Relaxed surfaces of Ti4SnO10 (Cmmm)

Miller indices refer to the conventional cell with roughly a = 6.5 Å, b = 6.5 Å, c = 15.0 Å. A slab's termination, or an adsorbate's site, needn't be the most stable one. Unless it was free, the lattice is the bulk crystal's, which may come from another functional.

A (010) slab (60 O, 6 Sn and 24 Ti atoms), relaxed in r2SCAN:
90
Lattice="6.5552 0 0 0 15.0154 0 0 0 23.9079" pbc="T T F"
O 6.554 0 6.08
O 6.551 3.173 6.152
O 6.551 6.062 6.23
O 0.001 8.952 6.232
O 0.001 11.842 6.15
Ti 0.002 4.571 7.248
Ti 6.553 10.443 7.245
Sn 0.005 1.539 7.311
O 2.102 1.53 7.284
O 4.458 1.53 7.293
O 2.071 4.543 7.283
O 4.488 4.55 7.3
O 2.065 7.513 7.305
O 4.489 7.502 7.309
O 2.066 10.466 7.296
O 4.483 10.471 7.286
O 2.094 13.485 7.293
O 4.45 13.485 7.283
Sn 6.547 13.476 7.311
Ti 0 7.504 7.365
Ti 3.276 0.001 7.521
Ti 3.288 3.07 7.555
Ti 3.267 6.027 7.579
Ti 3.287 8.99 7.577
Ti 3.264 11.947 7.555
O 6.552 -0.001 8.771
O 0.001 3.054 8.77
O 0.02 6.04 8.783
O 6.538 8.977 8.785
O 6.551 11.962 8.77
O 3.276 0 9.354
O 3.272 3.101 9.382
O 3.262 6.025 9.425
O 3.282 8.993 9.424
O 3.276 11.915 9.383
Ti 6.554 0.002 10.705
O 1.253 1.508 10.705
Sn 3.247 1.548 10.705
O 5.259 1.509 10.705
Ti 6.474 3.036 10.705
O 1.331 4.514 10.704
O 5.225 4.523 10.704
Ti 3.128 4.579 10.705
Ti 6.402 6.027 10.707
O 1.351 7.523 10.705
Ti 3.229 7.508 10.705
O 5.201 7.503 10.705
Ti 0.079 9.006 10.704
Ti 3.389 10.435 10.705
O 1.321 10.492 10.705
O 5.212 10.499 10.705
Ti 0.074 11.983 10.704
O 1.291 13.507 10.705
Sn 3.304 13.468 10.705
O 5.298 13.506 10.706
O 3.272 3.101 12.027
O 3.262 6.025 11.985
O 3.282 8.993 11.986
O 3.276 11.915 12.027
O 3.276 0.001 12.056
O 6.553 0 12.639
O 0.001 3.054 12.639
O 0.02 6.039 12.624
O 6.538 8.976 12.625
O 6.552 11.962 12.641
Ti 3.267 6.027 13.831
Ti 3.287 8.99 13.832
Ti 3.276 0.001 13.889
Ti 3.288 3.07 13.854
Ti 3.264 11.947 13.855
Ti 0 7.508 14.046
Sn 0.005 1.54 14.098
O 2.103 1.53 14.126
O 4.459 1.531 14.116
O 2.071 4.543 14.127
O 4.488 4.55 14.109
O 2.065 7.514 14.105
O 4.489 7.503 14.101
O 2.066 10.467 14.115
O 4.483 10.472 14.124
O 2.094 13.485 14.117
O 4.45 13.485 14.126
Sn 6.547 13.476 14.099
Ti 0.002 4.571 14.162
Ti 6.553 10.446 14.164
O 6.551 6.063 15.178
O 0.001 8.953 15.179
O 6.554 0 15.33
O 6.551 3.174 15.258
O 0.001 11.843 15.26

A (010) slab with H added as an adsorbate (1 H, 60 O, 6 Sn and 24 Ti atoms, net moment 1 μB), relaxed in r2SCAN with the first 30 atoms held:
91
Lattice="6.5552 0 0 0 15.0154 0 0 0 23.9079" pbc="T T F"
O 6.554 0 6.08
O 6.551 3.173 6.152
O 6.551 6.062 6.23
O 0.001 8.952 6.232
O 0.001 11.842 6.15
Ti 0.002 4.571 7.248
Ti 6.553 10.443 7.245
Sn 0.005 1.539 7.311
O 2.102 1.53 7.284
O 4.458 1.53 7.293
O 2.071 4.543 7.283
O 4.488 4.55 7.3
O 2.065 7.513 7.305
O 4.489 7.502 7.309
O 2.066 10.466 7.296
O 4.483 10.471 7.286
O 2.094 13.485 7.293
O 4.45 13.485 7.283
Sn 6.547 13.476 7.311
Ti 0 7.504 7.365
Ti 3.276 0.001 7.521
Ti 3.288 3.07 7.555
Ti 3.267 6.027 7.579
Ti 3.287 8.99 7.577
Ti 3.264 11.947 7.555
O 6.552 -0.001 8.771
O 0.001 3.054 8.77
O 0.02 6.04 8.783
O 6.538 8.977 8.785
O 6.551 11.962 8.77
O 3.276 0.001 9.357
O 3.274 3.109 9.38
O 3.277 6.026 9.402
O 3.275 8.991 9.4
O 3.278 11.908 9.381
Ti 0.075 8.997 10.634
O 1.25 1.521 10.719
O 5.273 1.523 10.717
Sn 3.254 1.563 10.704
Ti 6.491 3.051 10.655
O 1.319 4.522 10.724
O 5.246 4.528 10.718
Ti 3.147 4.635 10.713
Ti 6.435 6.037 10.695
O 1.321 7.519 10.73
Ti 3.242 7.513 10.732
O 5.233 7.505 10.728
Ti 3.383 10.38 10.718
O 1.308 10.479 10.717
O 5.232 10.482 10.722
Ti 0.059 11.965 10.706
O 1.281 13.502 10.719
Sn 3.299 13.452 10.704
O 5.301 13.504 10.722
Ti 0 15.013 10.708
O 3.278 3.103 12.036
O 3.275 11.913 12.04
O 3.277 0.002 12.052
O 3.281 6.016 12.05
O 3.274 9.002 12.061
O 6.554 0.004 12.655
O 6.554 3.074 12.698
O 0.003 6.035 12.71
O 6.544 8.97 12.681
O 0 11.943 12.687
Ti 3.284 3.067 13.851
Ti 3.274 6.031 13.866
Ti 6.554 7.618 13.929
Ti 3.281 8.997 13.881
Ti 3.268 11.951 13.856
Ti 3.277 15.013 13.882
Sn 0.003 1.516 14.121
O 2.097 1.529 14.139
O 4.462 1.529 14.134
Ti 0.001 4.476 14.087
O 4.492 4.535 14.15
O 2.055 7.512 14.14
O 4.497 7.509 14.141
O 2.093 13.496 14.13
O 4.453 13.496 14.135
Sn 6.549 13.479 14.109
O 2.064 4.533 14.153
O 2.062 10.486 14.166
O 4.488 10.489 14.168
Ti 6.552 10.487 14.23
O 0.001 8.94 15.207
O 0.001 3.18 15.287
O 6.553 6.045 15.273
O 6.554 11.87 15.326
O 6.554 15.007 15.363
H 0.023 6.093 16.229

A (010) slab with H added as an adsorbate (1 H, 60 O, 6 Sn and 24 Ti atoms, net moment 1 μB), relaxed in r2SCAN with the first 30 atoms held:
91
Lattice="6.5552 0 0 0 15.0154 0 0 0 23.9079" pbc="T T F"
O 6.554 0 6.08
O 6.551 3.173 6.152
O 6.551 6.062 6.23
O 0.001 8.952 6.232
O 0.001 11.842 6.15
Ti 0.002 4.571 7.248
Ti 6.553 10.443 7.245
Sn 0.005 1.539 7.311
O 2.102 1.53 7.284
O 4.458 1.53 7.293
O 2.071 4.543 7.283
O 4.488 4.55 7.3
O 2.065 7.513 7.305
O 4.489 7.502 7.309
O 2.066 10.466 7.296
O 4.483 10.471 7.286
O 2.094 13.485 7.293
O 4.45 13.485 7.283
Sn 6.547 13.476 7.311
Ti 0 7.504 7.365
Ti 3.276 0.001 7.521
Ti 3.288 3.07 7.555
Ti 3.267 6.027 7.579
Ti 3.287 8.99 7.577
Ti 3.264 11.947 7.555
O 6.552 -0.001 8.771
O 0.001 3.054 8.77
O 0.02 6.04 8.783
O 6.538 8.977 8.785
O 6.551 11.962 8.77
O 3.279 0 9.355
O 3.273 3.107 9.386
O 3.272 6.032 9.413
O 3.28 8.988 9.395
O 3.274 11.915 9.38
O 1.253 1.489 10.722
O 5.274 1.505 10.731
Sn 3.258 1.561 10.703
Ti 6.48 3.063 10.682
O 1.329 4.529 10.704
O 5.234 4.529 10.71
Ti 3.148 4.637 10.705
Ti 6.438 6.042 10.695
O 1.314 7.517 10.731
Ti 3.19 7.542 10.736
O 5.228 7.511 10.733
Ti 6.533 8.991 10.688
Ti 3.266 10.378 10.723
O 1.322 10.478 10.708
O 5.224 10.486 10.722
Ti 6.552 11.935 10.686
Sn 3.283 13.448 10.701
O 1.267 13.519 10.723
O 5.292 13.512 10.735
Ti 0.018 15.005 10.663
O 3.264 3.097 12.049
O 3.271 6.02 12.047
O 3.277 8.993 12.084
O 3.262 11.929 12.061
O 3.268 15.013 12.053
O 0.027 3.094 12.624
O 0.022 11.921 12.634
O 0.006 0 12.739
O 0.012 6.031 12.676
O 0 8.978 12.69
Ti 3.306 0 13.872
Ti 3.289 3.085 13.863
Ti 3.275 6.033 13.865
Ti 3.291 8.986 13.894
Ti 3.272 11.934 13.873
Sn 0.018 1.604 14.012
Ti 0.005 7.513 14.05
Sn 0.008 13.412 14.017
O 4.486 1.512 14.134
O 4.494 4.523 14.144
O 4.48 13.508 14.149
O 2.101 1.496 14.205
O 2.076 4.525 14.162
Ti 0.008 4.603 14.185
O 2.067 7.504 14.162
O 4.5 7.498 14.158
Ti 0.004 10.415 14.202
O 2.073 10.487 14.177
O 4.492 10.498 14.167
O 2.094 13.524 14.206
O 0.005 6.055 15.219
O 0.003 8.952 15.229
O 0.006 3.145 15.263
O 0.008 11.875 15.274
O 6.475 0.008 15.403
H 0.562 0.011 16.12

A (010) slab with H added as an adsorbate (1 H, 60 O, 6 Sn and 24 Ti atoms, net moment 1 μB), relaxed in r2SCAN with the first 30 atoms held:
91
Lattice="6.5552 0 0 0 15.0154 0 0 0 23.9079" pbc="T T F"
O 6.554 0 6.08
O 6.551 3.173 6.152
O 6.551 6.062 6.23
O 0.001 8.952 6.232
O 0.001 11.842 6.15
Ti 0.002 4.571 7.248
Ti 6.553 10.443 7.245
Sn 0.005 1.539 7.311
O 2.102 1.53 7.284
O 4.458 1.53 7.293
O 2.071 4.543 7.283
O 4.488 4.55 7.3
O 2.065 7.513 7.305
O 4.489 7.502 7.309
O 2.066 10.466 7.296
O 4.483 10.471 7.286
O 2.094 13.485 7.293
O 4.45 13.485 7.283
Sn 6.547 13.476 7.311
Ti 0 7.504 7.365
Ti 3.276 0.001 7.521
Ti 3.288 3.07 7.555
Ti 3.267 6.027 7.579
Ti 3.287 8.99 7.577
Ti 3.264 11.947 7.555
O 6.552 -0.001 8.771
O 0.001 3.054 8.77
O 0.02 6.04 8.783
O 6.538 8.977 8.785
O 6.551 11.962 8.77
O 3.274 3.112 9.383
O 3.273 6.026 9.408
O 3.275 8.981 9.399
O 3.277 11.903 9.378
O 3.276 15.012 9.356
Ti 0.064 8.989 10.631
Ti 0.003 0.008 10.693
O 1.255 1.511 10.71
O 5.273 1.515 10.711
Sn 3.258 1.56 10.699
Ti 6.496 3.058 10.697
O 1.324 4.532 10.728
O 5.242 4.538 10.724
Ti 3.167 4.636 10.716
Ti 6.461 6.036 10.697
O 1.319 7.525 10.732
Ti 3.259 7.519 10.741
O 5.233 7.513 10.732
Ti 3.354 10.371 10.719
O 1.311 10.483 10.718
O 5.229 10.485 10.724
Ti 0.035 11.964 10.68
Sn 3.291 13.446 10.697
O 1.273 13.491 10.72
O 5.297 13.492 10.723
O 3.277 3.098 12.036
O 3.273 11.909 12.038
O 3.274 15.009 12.048
O 3.279 6.015 12.059
O 3.27 8.989 12.077
O 0.001 0.009 12.638
O 0 3.06 12.676
O 0.008 6.06 12.696
O 6.548 9.003 12.685
O -0.001 11.936 12.72
Ti 3.281 11.937 13.844
Ti 3.283 3.055 13.853
Ti 3.282 6.009 13.88
Ti 3.27 8.975 13.894
Ti 3.277 15.006 13.875
Ti 6.55 10.273 14.018
Sn 0 13.484 14.049
Sn 0.003 1.518 14.108
O 2.099 1.507 14.134
O 4.46 1.506 14.13
Ti -0.001 7.402 14.113
O 2.098 13.471 14.14
O 4.458 13.475 14.128
Ti 0.006 4.508 14.189
O 2.068 4.513 14.163
O 4.493 4.515 14.159
O 2.06 7.487 14.176
O 4.496 7.486 14.173
O 2.058 10.468 14.17
O 4.497 10.465 14.159
O 6.554 6.013 15.249
O 0.004 8.962 15.21
O 0 3.133 15.301
O 6.533 11.877 15.336
O 0.003 14.978 15.336
H 0.12 11.97 16.279

A (010) slab with H added as an adsorbate (1 H, 60 O, 6 Sn and 24 Ti atoms, net moment 1 μB), relaxed in r2SCAN with the first 30 atoms held:
91
Lattice="6.5552 0 0 0 15.0154 0 0 0 23.9079" pbc="T T F"
O 6.554 0 6.08
O 6.551 3.173 6.152
O 6.551 6.062 6.23
O 0.001 8.952 6.232
O 0.001 11.842 6.15
Ti 0.002 4.571 7.248
Ti 6.553 10.443 7.245
Sn 0.005 1.539 7.311
O 2.102 1.53 7.284
O 4.458 1.53 7.293
O 2.071 4.543 7.283
O 4.488 4.55 7.3
O 2.065 7.513 7.305
O 4.489 7.502 7.309
O 2.066 10.466 7.296
O 4.483 10.471 7.286
O 2.094 13.485 7.293
O 4.45 13.485 7.283
Sn 6.547 13.476 7.311
Ti 0 7.504 7.365
Ti 3.276 0.001 7.521
Ti 3.288 3.07 7.555
Ti 3.267 6.027 7.579
Ti 3.287 8.99 7.577
Ti 3.264 11.947 7.555
O 6.552 -0.001 8.771
O 0.001 3.054 8.77
O 0.02 6.04 8.783
O 6.538 8.977 8.785
O 6.551 11.962 8.77
O 3.28 0 9.356
O 3.273 3.106 9.383
O 3.268 6.03 9.405
O 3.279 8.984 9.402
O 3.271 11.911 9.382
Ti 0.03 0 10.661
O 1.26 1.49 10.723
O 5.281 1.506 10.732
Sn 3.269 1.564 10.701
Ti 6.491 3.071 10.683
O 1.324 4.53 10.709
O 5.23 4.529 10.711
Ti 3.166 4.638 10.714
Ti 6.453 6.035 10.694
O 1.304 7.513 10.733
Ti 3.155 7.513 10.732
O 5.224 7.505 10.731
Ti 6.456 8.987 10.688
Ti 3.171 10.377 10.715
O 1.319 10.482 10.705
O 5.228 10.491 10.717
Ti 6.493 11.945 10.682
O 1.259 13.525 10.723
Sn 3.269 13.451 10.701
O 5.281 13.51 10.734
O 3.27 0 12.053
O 3.264 3.094 12.052
O 3.272 6.019 12.06
O 3.274 8.995 12.065
O 3.26 11.924 12.055
O 0.024 3.094 12.627
O 0.025 11.921 12.629
O 0.003 0.001 12.739
O 0.007 6.034 12.68
O 0 8.981 12.685
Ti 3.309 0.001 13.871
Ti 3.281 3.084 13.866
Ti 3.287 6.032 13.875
Ti 3.288 8.985 13.878
Ti 3.279 11.933 13.867
Sn 0.015 1.605 14.013
Ti 0.011 7.512 14.05
Sn 0.014 13.413 14.013
O 4.484 1.511 14.14
O 4.484 13.506 14.14
O 2.099 1.495 14.202
O 2.077 4.527 14.167
O 4.495 4.521 14.151
Ti 0.009 4.603 14.192
O 2.068 7.507 14.159
O 4.501 7.506 14.156
Ti 0.007 10.415 14.193
O 2.075 10.488 14.169
O 4.494 10.497 14.156
O 2.098 13.523 14.205
O 0.005 6.059 15.223
O 0.005 8.957 15.225
O 0.008 3.143 15.266
O 0.008 11.874 15.268
O 6.477 0.001 15.401
H 0.553 0 16.126

A (010) slab with H added as an adsorbate (1 H, 60 O, 6 Sn and 24 Ti atoms, net moment 1 μB), relaxed in r2SCAN with the first 30 atoms held:
91
Lattice="6.5552 0 0 0 15.0154 0 0 0 23.9079" pbc="T T F"
O 6.554 0 6.08
O 6.551 3.173 6.152
O 6.551 6.062 6.23
O 0.001 8.952 6.232
O 0.001 11.842 6.15
Ti 0.002 4.571 7.248
Ti 6.553 10.443 7.245
Sn 0.005 1.539 7.311
O 2.102 1.53 7.284
O 4.458 1.53 7.293
O 2.071 4.543 7.283
O 4.488 4.55 7.3
O 2.065 7.513 7.305
O 4.489 7.502 7.309
O 2.066 10.466 7.296
O 4.483 10.471 7.286
O 2.094 13.485 7.293
O 4.45 13.485 7.283
Sn 6.547 13.476 7.311
Ti 0 7.504 7.365
Ti 3.276 0.001 7.521
Ti 3.288 3.07 7.555
Ti 3.267 6.027 7.579
Ti 3.287 8.99 7.577
Ti 3.264 11.947 7.555
O 6.552 -0.001 8.771
O 0.001 3.054 8.77
O 0.02 6.04 8.783
O 6.538 8.977 8.785
O 6.551 11.962 8.77
O 3.279 0 9.356
O 3.276 3.106 9.384
O 3.275 6.029 9.405
O 3.278 8.987 9.402
O 3.279 11.911 9.383
O 1.255 1.493 10.725
O 5.278 1.502 10.731
Sn 3.261 1.563 10.701
Ti 6.499 3.071 10.683
O 1.328 4.528 10.709
O 5.235 4.532 10.711
Ti 3.172 4.638 10.714
Ti 6.463 6.038 10.695
O 1.323 7.515 10.733
Ti 3.254 7.514 10.733
O 5.23 7.505 10.732
Ti 0.056 8.982 10.688
Ti 3.351 10.377 10.717
O 1.321 10.481 10.707
O 5.225 10.49 10.717
Ti 0.044 11.94 10.682
O 1.275 13.515 10.723
Sn 3.293 13.451 10.701
O 5.299 13.518 10.735
Ti 0.005 15.013 10.661
O 3.27 0 12.053
O 3.267 3.094 12.053
O 3.278 6.017 12.062
O 3.276 8.998 12.069
O 3.267 11.923 12.056
O 0.019 3.095 12.628
O 0.016 11.92 12.631
O 0.007 0 12.741
O 0.008 6.034 12.682
O 6.547 8.981 12.687
Ti 3.305 0.001 13.871
Ti 3.285 3.084 13.866
Ti 3.282 6.032 13.876
Ti 3.28 8.985 13.882
Ti 3.275 11.933 13.868
Sn 0.016 1.605 14.013
Sn 0.009 13.412 14.014
O 4.485 1.509 14.139
Ti 0.002 7.511 14.051
O 4.48 13.508 14.145
O 2.099 1.496 14.205
O 2.075 4.526 14.167
O 4.494 4.522 14.154
Ti 0.008 4.603 14.193
O 2.065 7.509 14.159
O 4.498 7.506 14.159
Ti 0 10.414 14.194
O 2.071 10.489 14.166
O 4.489 10.497 14.163
O 2.094 13.521 14.202
O 0.002 6.059 15.225
O 0.004 8.957 15.227
O 0.006 3.143 15.267
O 0.006 11.874 15.269
O 6.475 0.001 15.403
H 0.551 0 16.129

A (010) slab (60 O, 6 Sn and 24 Ti atoms), relaxed in r2SCAN with the first 30 atoms held:
90
Lattice="6.5552 0 0 0 15.0154 0 0 0 23.9079" pbc="T T F"
O 6.554 0 6.08
O 6.551 3.173 6.152
O 6.551 6.062 6.23
O 0.001 8.952 6.232
O 0.001 11.842 6.15
Ti 0.002 4.571 7.248
Ti 6.553 10.443 7.245
Sn 0.005 1.539 7.311
O 2.102 1.53 7.284
O 4.458 1.53 7.293
O 2.071 4.543 7.283
O 4.488 4.55 7.3
O 2.065 7.513 7.305
O 4.489 7.502 7.309
O 2.066 10.466 7.296
O 4.483 10.471 7.286
O 2.094 13.485 7.293
O 4.45 13.485 7.283
Sn 6.547 13.476 7.311
Ti 0 7.504 7.365
Ti 3.276 0.001 7.521
Ti 3.288 3.07 7.555
Ti 3.267 6.027 7.579
Ti 3.287 8.99 7.577
Ti 3.264 11.947 7.555
O 6.552 -0.001 8.771
O 0.001 3.054 8.77
O 0.02 6.04 8.783
O 6.538 8.977 8.785
O 6.551 11.962 8.77
O 3.272 0 9.353
O 3.268 3.1 9.382
O 3.256 6.024 9.424
O 3.264 8.992 9.423
O 3.267 11.916 9.382
Ti 0.036 0 10.704
O 1.259 1.503 10.701
Sn 3.26 1.548 10.704
O 5.264 1.512 10.706
Ti 6.47 3.029 10.705
O 1.325 4.517 10.702
O 5.218 4.514 10.704
Ti 3.123 4.579 10.704
Ti 6.388 6.012 10.705
O 1.319 7.512 10.699
Ti 3.096 7.508 10.701
O 5.202 7.504 10.706
Ti 6.383 9.005 10.702
Ti 3.122 10.437 10.703
O 1.322 10.495 10.698
O 5.215 10.505 10.71
Ti 6.468 11.987 10.704
O 1.258 13.512 10.701
Sn 3.259 13.468 10.705
O 5.264 13.504 10.707
O 3.266 3.101 12.025
O 3.253 6.026 11.981
O 3.254 8.991 11.981
O 3.262 11.915 12.025
O 3.27 0.001 12.056
O 6.551 0.001 12.639
O 0.01 3.052 12.637
O 0.016 6.038 12.62
O 0.009 8.976 12.623
O 0.011 11.963 12.638
Ti 3.28 6.027 13.826
Ti 3.281 8.99 13.825
Ti 3.288 0.001 13.889
Ti 3.283 3.07 13.853
Ti 3.281 11.947 13.853
Ti 0.008 7.511 14.04
Sn 0.007 1.539 14.099
O 2.106 1.528 14.129
O 4.462 1.534 14.112
O 2.075 4.545 14.125
O 4.492 4.549 14.103
O 2.069 7.509 14.11
O 4.494 7.508 14.085
O 2.074 10.47 14.125
O 4.491 10.469 14.105
Sn 0.007 13.477 14.098
O 2.106 13.489 14.13
O 4.462 13.482 14.11
Ti 0.006 4.572 14.161
Ti 0.005 10.446 14.161
O -0.001 6.064 15.173
O 0 8.952 15.176
O 6.553 0 15.33
O 0 3.174 15.258
O 6.555 11.843 15.258
